Relaxed crystal structures

Tm2TeO6 (P42/mnm), relaxed in r2SCAN:
{"group": "P4_2/mnm", "cell": {"a": 4.889, "c": 9.853}, "sites": [["Tm", "4e", 0, 0, 0.3346], ["Te", "2a", 0, 0, 0], ["O", "4f", 0.2798, 0.2798, 0], ["O", "8j", 0.3156, 0.3156, 0.3528]]}
